Relaxed structures from a DFT study of Mo substituting for Si at the coincidence interface of tetragonal MoSi2(110) with N-terminated wurtzite AlN(000-1)

They can include metastable forms and reference structures, such as a clean host or a free molecule. Learned potentials proposed many of the starting structures, and made any amorphous part.

A slab (Al36Mo27N36Si54, net moment 6.1 μB), relaxed in r2SCAN with the first 30 atoms held:
153
Lattice="9.0347 0 0 4.4959 7.8367 0 0 0 37.78" pbc="T T F"
N 1.298 1.207 13.974
N 8.833 3.816 14.021
N 7.306 6.453 14.024
N 4.281 1.218 14.091
N 7.326 1.229 14.098
N 2.79 3.796 14.084
N 5.795 3.817 14.109
N 4.314 6.432 14.093
N 10.301 6.428 14.138
Al 2.757 0.34 14.695
Al 8.858 0.356 14.735
Al 10.304 2.911 14.682
Al 5.811 0.359 14.801
Al 4.296 2.95 14.805
Al 7.338 2.995 14.759
Al 8.756 5.531 14.757
Al 5.85 5.563 14.759
Al 11.84 5.551 14.793
Si 12.154 7.495 17.202
Mo 0.936 0.997 17.265
Si 7.702 2.291 17.278
Si 9.954 3.616 17.256
Mo 7.682 4.904 17.3
Si 5.426 6.222 17.276
Si 9.951 6.218 17.268
Si 7.698 7.517 17.259
Mo 5.437 1.001 17.413
Si 3.211 2.314 17.371
Si 5.39 3.575 17.36
Mo 3.178 4.898 17.41
N 5.815 0.337 6.5
N 10.325 2.952 6.505
N 5.798 5.563 6.502
N 4.301 2.95 6.748
N 7.311 2.95 6.75
N 11.822 5.565 6.749
N 2.804 0.339 6.754
N 8.824 0.337 6.755
N 8.813 5.565 6.752
Al 4.383 1.169 7.102
Al 7.246 1.169 7.107
Al 1.295 1.293 7.095
Al 2.726 3.784 7.099
Al 8.888 3.782 7.097
Al 5.806 3.906 7.101
Al 4.364 6.392 7.105
Al 7.234 6.392 7.099
Al 10.318 6.519 7.108
N 1.294 1.206 9.038
N 4.314 1.214 9.042
N 7.317 1.212 9.047
N 2.803 3.83 9.041
N 5.807 3.82 9.04
N 8.812 3.826 9.038
N 4.29 6.432 9.046
N 7.308 6.433 9.039
N 10.322 6.437 9.047
Al 2.809 0.339 9.621
Al 8.819 0.335 9.634
Al 4.304 2.952 9.643
Al 7.31 2.951 9.641
Al 10.327 2.956 9.615
Al 5.799 5.561 9.637
Al 8.817 5.567 9.637
Al 5.815 0.338 9.658
Al 11.822 5.565 9.658
N 2.812 0.34 11.526
N 8.813 0.332 11.546
N 10.33 2.957 11.522
N 8.819 5.568 11.546
N 5.814 0.336 11.581
N 4.303 2.951 11.559
N 7.306 2.951 11.557
N 5.797 5.557 11.554
N 11.819 5.565 11.581
Al 1.296 1.209 12.087
Al 8.822 3.825 12.129
Al 7.309 6.438 12.132
Al 4.303 1.213 12.171
Al 7.32 1.215 12.183
Al 2.796 3.818 12.166
Al 5.803 3.821 12.177
Al 4.298 6.434 12.18
Al 10.311 6.432 12.21
Si 4.323 0.34 19.538
Si 8.852 0.348 19.479
Si 2.034 1.633 19.533
Si 6.562 1.638 19.538
Mo 8.826 2.95 19.544
Si 6.575 4.263 19.534
Si 11.088 4.262 19.537
Si 4.292 5.558 19.537
Si 8.803 5.553 19.501
Mo 6.556 6.869 19.544
Mo 4.304 2.947 19.614
Mo 11.078 6.871 19.569
Mo 0.923 0.989 21.811
Mo 5.442 0.991 21.83
Si 3.186 2.3 21.812
Si 7.712 2.302 21.794
Si 5.43 3.6 21.815
Si 9.941 3.597 21.8
Mo 3.176 4.911 21.828
Mo 7.695 4.91 21.815
Si 5.442 6.226 21.801
Si 9.96 6.223 21.794
Si 7.671 7.512 21.805
Si 12.191 7.515 21.794
Si 4.327 0.343 24.077
Si 8.842 0.339 24.07
Si 2.039 1.631 24.061
Si 6.559 1.633 24.061
Mo 8.83 2.941 24.076
Mo 4.305 2.957 24.078
Si 6.58 4.269 24.066
Si 11.096 4.265 24.069
Si 4.294 5.562 24.073
Si 8.809 5.558 24.057
Mo 6.553 6.875 24.086
Mo 11.077 6.861 24.08
Mo 5.447 0.985 26.315
Si 3.194 2.301 26.313
Si 7.688 2.294 26.322
Si 5.442 3.603 26.304
Si 9.932 3.588 26.31
Mo 7.689 4.916 26.314
Si 9.944 6.225 26.339
Si 12.185 7.515 26.347
Mo 0.918 0.969 26.369
Mo 3.18 4.923 26.365
Si 5.444 6.218 26.377
Si 7.678 7.503 26.376
Mo 4.309 2.94 28.489
Mo 8.792 2.958 28.527
Si 11.023 4.228 28.503
Si 6.595 4.269 28.537
Si 4.383 0.346 28.612
Si 8.868 0.417 28.64
Si 2.1 1.633 28.562
Mo 11.072 6.838 28.586
Si 6.511 1.714 28.68
Si 4.381 5.425 28.733
Si 8.803 5.543 28.658
Mo 6.61 6.851 28.688
Si 7.779 1.588 30.717
Si 3.673 1.889 30.701
Si 9.678 3.775 30.733
Mo 3.028 4.271 30.705
Mo 12.646 6.826 30.697
Mo 1.169 1.271 30.77
Si 8.004 7.338 30.862
Si 10.206 6.213 30.96
Si 5.927 6.577 31.336

A slab (Al36Mo28N36Si53, net moment 6.1 μB), relaxed in r2SCAN with the first 30 atoms held:
153
Lattice="9.0347 0 0 4.4959 7.8367 0 0 0 37.78" pbc="T T F"
N 1.298 1.207 13.974
N 8.833 3.816 14.021
N 7.306 6.453 14.024
N 4.281 1.218 14.091
N 7.326 1.229 14.098
N 2.79 3.796 14.084
N 5.795 3.817 14.109
N 4.314 6.432 14.093
N 10.301 6.428 14.138
Al 2.757 0.34 14.695
Al 8.858 0.356 14.735
Al 10.304 2.911 14.682
Al 5.811 0.359 14.801
Al 4.296 2.95 14.805
Al 7.338 2.995 14.759
Al 8.756 5.531 14.757
Al 5.85 5.563 14.759
Al 11.84 5.551 14.793
Si 12.154 7.495 17.202
Mo 0.936 0.997 17.265
Si 7.702 2.291 17.278
Si 9.954 3.616 17.256
Mo 7.682 4.904 17.3
Si 5.426 6.222 17.276
Si 9.951 6.218 17.268
Si 7.698 7.517 17.259
Mo 5.437 1.001 17.413
Si 3.211 2.314 17.371
Si 5.39 3.575 17.36
Mo 3.178 4.898 17.41
N 5.815 0.337 6.5
N 10.325 2.952 6.505
N 5.798 5.564 6.502
N 4.301 2.95 6.748
N 11.822 5.565 6.749
N 2.804 0.339 6.754
N 8.824 0.337 6.755
N 7.311 2.95 6.75
N 8.813 5.565 6.752
Al 4.383 1.169 7.102
Al 7.246 1.169 7.107
Al 1.295 1.293 7.095
Al 2.726 3.784 7.099
Al 8.888 3.782 7.097
Al 5.806 3.906 7.101
Al 4.364 6.392 7.106
Al 7.233 6.392 7.099
Al 10.318 6.519 7.108
N 1.294 1.206 9.038
N 4.314 1.214 9.042
N 7.317 1.212 9.046
N 2.803 3.83 9.041
N 5.807 3.82 9.04
N 8.812 3.826 9.038
N 4.29 6.432 9.046
N 7.308 6.433 9.039
N 10.322 6.437 9.047
Al 2.809 0.339 9.621
Al 8.819 0.335 9.634
Al 4.303 2.952 9.643
Al 7.31 2.951 9.641
Al 10.327 2.956 9.615
Al 5.799 5.561 9.637
Al 8.817 5.567 9.637
Al 5.815 0.338 9.658
Al 11.822 5.565 9.658
N 2.812 0.34 11.526
N 8.813 0.332 11.546
N 10.33 2.957 11.522
N 8.819 5.568 11.546
N 5.814 0.336 11.581
N 4.303 2.951 11.559
N 7.306 2.951 11.557
N 5.797 5.557 11.554
N 11.819 5.565 11.581
Al 1.296 1.209 12.087
Al 8.822 3.825 12.129
Al 7.309 6.438 12.132
Al 4.303 1.213 12.171
Al 7.32 1.215 12.183
Al 2.796 3.818 12.166
Al 5.803 3.821 12.177
Al 4.298 6.434 12.18
Al 10.311 6.432 12.21
Si 4.324 0.34 19.538
Si 8.851 0.348 19.479
Si 2.035 1.633 19.532
Si 6.563 1.637 19.538
Mo 8.826 2.95 19.545
Si 6.575 4.263 19.535
Si 11.087 4.261 19.536
Si 4.292 5.557 19.535
Si 8.803 5.553 19.5
Mo 6.556 6.868 19.544
Mo 4.305 2.948 19.615
Mo 11.078 6.87 19.569
Mo 0.922 0.988 21.81
Mo 5.443 0.989 21.832
Si 3.187 2.299 21.811
Si 7.712 2.302 21.798
Si 5.43 3.599 21.813
Si 9.938 3.597 21.799
Mo 3.173 4.909 21.83
Mo 7.695 4.911 21.817
Si 5.441 6.224 21.799
Si 9.958 6.221 21.797
Si 7.673 7.511 21.8
Si 12.19 7.514 21.791
Si 4.329 0.342 24.066
Si 8.841 0.34 24.062
Si 2.038 1.634 24.057
Si 6.561 1.637 24.072
Mo 8.829 2.941 24.079
Mo 4.309 2.952 24.081
Si 6.58 4.265 24.057
Si 11.088 4.26 24.058
Si 4.291 5.556 24.071
Si 8.805 5.554 24.088
Mo 6.552 6.874 24.078
Mo 11.075 6.864 24.083
Mo 0.92 0.984 26.343
Mo 5.446 0.992 26.344
Si 3.184 2.294 26.297
Si 7.7 2.316 26.347
Si 5.462 3.606 26.319
Si 9.928 3.591 26.347
Mo 7.701 4.912 26.31
Si 5.466 6.218 26.337
Si 9.957 6.218 26.336
Si 12.193 7.521 26.336
Mo 3.179 4.902 26.354
Si 7.677 7.514 26.353
Mo 4.277 2.943 28.535
Si 4.412 5.427 28.467
Si 4.388 0.237 28.588
Si 8.855 0.351 28.584
Si 2.026 1.698 28.557
Si 6.528 1.826 28.593
Mo 8.822 2.967 28.593
Si 11.02 4.311 28.61
Si 8.767 5.515 28.573
Mo 6.559 6.853 28.602
Mo 11.076 6.881 28.56
Mo 6.499 4.361 29.53
Si 7.528 1.042 30.606
Si 3.524 1.116 30.564
Mo 4.149 6.499 30.612
Mo 3.368 3.636 30.735
Mo 1.047 1.12 30.759
Si 10.871 5.709 30.802
Si 9.746 3.608 30.883
Si 6.592 6.622 31.178
Si 5.414 4.613 31.785

A slab (Al36Mo28N36Si53, net moment 6.1 μB), relaxed in r2SCAN with the first 30 atoms held:
153
Lattice="9.0347 0 0 4.4959 7.8367 0 0 0 37.78" pbc="T T F"
N 1.298 1.207 13.974
N 8.833 3.816 14.021
N 7.306 6.453 14.024
N 4.281 1.218 14.091
N 7.326 1.229 14.098
N 2.79 3.796 14.084
N 5.795 3.817 14.109
N 4.314 6.432 14.093
N 10.301 6.428 14.138
Al 2.757 0.34 14.695
Al 8.858 0.356 14.735
Al 10.304 2.911 14.682
Al 5.811 0.359 14.801
Al 4.296 2.95 14.805
Al 7.338 2.995 14.759
Al 8.756 5.531 14.757
Al 5.85 5.563 14.759
Al 11.84 5.551 14.793
Si 12.154 7.495 17.202
Mo 0.936 0.997 17.265
Si 7.702 2.291 17.278
Si 9.954 3.616 17.256
Mo 7.682 4.904 17.3
Si 5.426 6.222 17.276
Si 9.951 6.218 17.268
Si 7.698 7.517 17.259
Mo 5.437 1.001 17.413
Si 3.211 2.314 17.371
Si 5.39 3.575 17.36
Mo 3.178 4.898 17.41
N 5.815 0.338 6.499
N 10.325 2.952 6.505
N 5.798 5.564 6.502
N 4.301 2.95 6.748
N 7.312 2.95 6.75
N 11.822 5.565 6.749
N 2.804 0.339 6.754
N 8.824 0.337 6.755
N 8.813 5.565 6.752
Al 4.383 1.169 7.102
Al 7.246 1.169 7.107
Al 1.295 1.293 7.096
Al 2.726 3.784 7.1
Al 8.888 3.782 7.097
Al 5.806 3.906 7.101
Al 4.364 6.392 7.106
Al 7.234 6.392 7.099
Al 10.318 6.52 7.108
N 1.294 1.206 9.039
N 4.314 1.214 9.041
N 7.317 1.212 9.046
N 2.803 3.83 9.041
N 5.807 3.821 9.04
N 8.812 3.826 9.039
N 4.29 6.432 9.046
N 7.308 6.433 9.039
N 10.322 6.437 9.047
Al 2.809 0.339 9.621
Al 8.82 0.335 9.634
Al 4.304 2.952 9.643
Al 7.31 2.951 9.641
Al 10.328 2.956 9.615
Al 5.799 5.561 9.637
Al 8.817 5.567 9.637
Al 5.815 0.338 9.658
Al 11.822 5.565 9.658
N 2.812 0.34 11.526
N 8.813 0.332 11.546
N 10.33 2.957 11.522
N 8.82 5.568 11.546
N 5.814 0.336 11.581
N 4.303 2.951 11.559
N 7.306 2.951 11.557
N 5.797 5.558 11.553
N 11.819 5.566 11.582
Al 1.296 1.209 12.087
Al 8.822 3.825 12.129
Al 7.309 6.439 12.132
Al 4.303 1.213 12.171
Al 7.32 1.215 12.183
Al 2.796 3.818 12.166
Al 5.803 3.821 12.177
Al 4.298 6.434 12.18
Al 10.311 6.432 12.21
Si 4.322 0.34 19.538
Si 8.852 0.348 19.479
Si 2.035 1.633 19.533
Si 6.562 1.638 19.538
Mo 8.827 2.95 19.544
Si 6.575 4.264 19.536
Si 11.088 4.262 19.537
Si 4.293 5.558 19.537
Si 8.803 5.553 19.501
Mo 6.556 6.869 19.544
Mo 4.305 2.948 19.614
Mo 11.078 6.871 19.569
Mo 0.923 0.988 21.814
Mo 5.441 0.99 21.828
Si 3.187 2.3 21.813
Si 7.71 2.301 21.793
Si 5.43 3.6 21.816
Si 9.941 3.599 21.796
Mo 3.176 4.911 21.829
Mo 7.694 4.912 21.818
Si 5.442 6.225 21.802
Si 9.959 6.222 21.798
Si 7.671 7.511 21.804
Si 12.19 7.514 21.794
Si 4.322 0.339 24.07
Si 8.841 0.336 24.064
Si 2.041 1.634 24.059
Si 6.554 1.631 24.063
Mo 8.824 2.947 24.068
Mo 4.31 2.954 24.08
Si 6.577 4.269 24.061
Si 11.099 4.269 24.062
Si 4.299 5.564 24.079
Si 8.808 5.559 24.078
Mo 6.558 6.87 24.09
Mo 11.076 6.865 24.077
Mo 0.915 0.985 26.334
Mo 5.43 0.979 26.327
Si 3.202 2.311 26.317
Si 7.682 2.294 26.284
Si 5.438 3.61 26.331
Si 9.949 3.598 26.281
Mo 3.191 4.926 26.346
Mo 7.688 4.915 26.352
Si 5.448 6.225 26.403
Si 9.967 6.231 26.359
Si 7.676 7.514 26.382
Si 12.187 7.513 26.358
Si 2.108 1.64 28.492
Si 6.546 1.659 28.519
Mo 8.82 2.923 28.46
Mo 4.287 2.953 28.519
Si 11.033 4.255 28.511
Si 8.832 5.501 28.543
Si 8.766 0.425 28.596
Mo 11.109 6.887 28.625
Si 4.36 0.402 28.728
Si 6.573 4.164 28.734
Si 4.302 5.459 28.724
Mo 6.576 6.921 28.652
Mo 9.887 1.742 30.592
Si 3.273 2.235 30.697
Si 9.273 4.21 30.674
Mo 9.019 6.641 30.689
Mo 4.572 7.023 30.696
Mo 2.729 4.75 30.757
Si 6.623 5.387 30.816
Si 11.301 7.221 31.255
Si 6.929 7.752 31.337

A slab (Al36Mo27N36Si54, net moment 6.1 μB), relaxed in r2SCAN with the first 30 atoms held:
153
Lattice="9.0347 0 0 4.4959 7.8367 0 0 0 37.78" pbc="T T F"
N 1.298 1.207 13.974
N 8.833 3.816 14.021
N 7.306 6.453 14.024
N 4.281 1.218 14.091
N 7.326 1.229 14.098
N 2.79 3.796 14.084
N 5.795 3.817 14.109
N 4.314 6.432 14.093
N 10.301 6.428 14.138
Al 2.757 0.34 14.695
Al 8.858 0.356 14.735
Al 10.304 2.911 14.682
Al 5.811 0.359 14.801
Al 4.296 2.95 14.805
Al 7.338 2.995 14.759
Al 8.756 5.531 14.757
Al 5.85 5.563 14.759
Al 11.84 5.551 14.793
Si 12.154 7.495 17.202
Mo 0.936 0.997 17.265
Si 7.702 2.291 17.278
Si 9.954 3.616 17.256
Mo 7.682 4.904 17.3
Si 5.426 6.222 17.276
Si 9.951 6.218 17.268
Si 7.698 7.517 17.259
Mo 5.437 1.001 17.413
Si 3.211 2.314 17.371
Si 5.39 3.575 17.36
Mo 3.178 4.898 17.41
N 5.815 0.337 6.499
N 10.325 2.952 6.505
N 5.798 5.564 6.502
N 4.301 2.95 6.748
N 7.311 2.95 6.75
N 11.822 5.565 6.749
N 2.804 0.339 6.754
N 8.824 0.337 6.755
N 8.813 5.565 6.752
Al 4.383 1.169 7.102
Al 7.246 1.169 7.107
Al 1.295 1.293 7.095
Al 2.726 3.784 7.099
Al 8.888 3.782 7.097
Al 5.806 3.906 7.101
Al 4.364 6.392 7.106
Al 7.234 6.392 7.099
Al 10.318 6.52 7.108
N 1.294 1.206 9.038
N 4.314 1.214 9.042
N 7.317 1.212 9.046
N 2.803 3.83 9.041
N 5.807 3.82 9.04
N 8.812 3.826 9.038
N 4.29 6.432 9.046
N 7.308 6.433 9.039
N 10.322 6.437 9.047
Al 2.809 0.339 9.621
Al 8.82 0.335 9.634
Al 4.304 2.952 9.643
Al 7.31 2.951 9.641
Al 10.327 2.956 9.615
Al 5.799 5.561 9.637
Al 8.817 5.567 9.637
Al 5.815 0.338 9.658
Al 11.822 5.565 9.658
N 2.812 0.34 11.526
N 8.813 0.332 11.546
N 10.33 2.957 11.522
N 8.819 5.568 11.546
N 5.814 0.336 11.581
N 4.303 2.951 11.559
N 7.306 2.951 11.557
N 5.797 5.557 11.554
N 11.819 5.565 11.581
Al 1.296 1.209 12.087
Al 8.822 3.825 12.13
Al 7.309 6.438 12.132
Al 4.303 1.213 12.171
Al 7.32 1.215 12.183
Al 2.796 3.818 12.166
Al 5.803 3.821 12.177
Al 4.298 6.434 12.18
Al 10.311 6.432 12.21
Si 4.323 0.341 19.538
Si 8.851 0.349 19.48
Si 2.034 1.633 19.533
Si 6.562 1.638 19.538
Mo 8.826 2.95 19.544
Si 6.575 4.263 19.535
Si 11.088 4.262 19.537
Si 4.292 5.558 19.536
Si 8.803 5.553 19.5
Mo 6.556 6.869 19.543
Mo 4.304 2.948 19.614
Mo 11.078 6.871 19.569
Mo 0.922 0.989 21.812
Mo 5.442 0.991 21.828
Si 3.185 2.301 21.814
Si 7.711 2.302 21.795
Si 5.429 3.6 21.814
Si 9.94 3.598 21.798
Mo 3.175 4.91 21.827
Mo 7.695 4.911 21.817
Si 5.44 6.225 21.798
Si 9.96 6.223 21.799
Si 7.671 7.512 21.8
Si 12.189 7.514 21.797
Si 4.326 0.342 24.061
Si 8.84 0.339 24.069
Si 2.036 1.635 24.065
Si 6.557 1.633 24.066
Mo 8.83 2.942 24.073
Mo 4.305 2.959 24.081
Si 6.579 4.269 24.061
Si 11.093 4.268 24.064
Si 4.292 5.562 24.073
Si 8.809 5.558 24.073
Mo 6.553 6.877 24.08
Mo 11.077 6.862 24.086
Mo 5.446 0.985 26.314
Si 3.201 2.311 26.311
Si 7.694 2.298 26.302
Si 5.448 3.607 26.324
Si 9.94 3.599 26.311
Mo 7.688 4.915 26.314
Si 5.446 6.223 26.347
Si 7.686 7.512 26.339
Mo 0.919 0.977 26.364
Mo 3.181 4.931 26.369
Si 9.952 6.234 26.376
Si 12.186 7.519 26.377
Si 6.539 1.633 28.538
Si 2.112 1.672 28.502
Mo 4.341 2.943 28.526
Mo 8.826 2.96 28.49
Si 11.034 4.267 28.563
Si 4.267 5.484 28.64
Si 8.752 5.554 28.611
Mo 6.558 6.898 28.585
Si 4.331 0.358 28.66
Si 8.754 0.476 28.728
Si 6.624 4.185 28.682
Mo 11.021 6.887 28.689
Mo 1.068 1.634 30.702
Si 3.456 2.126 30.733
Si 9.462 4.016 30.701
Si 5.359 4.32 30.717
Mo 4.979 6.918 30.694
Mo 2.932 4.629 30.77
Si 9.623 6.403 30.862
Si 7.42 7.527 30.961
Si 11.7 7.157 31.343
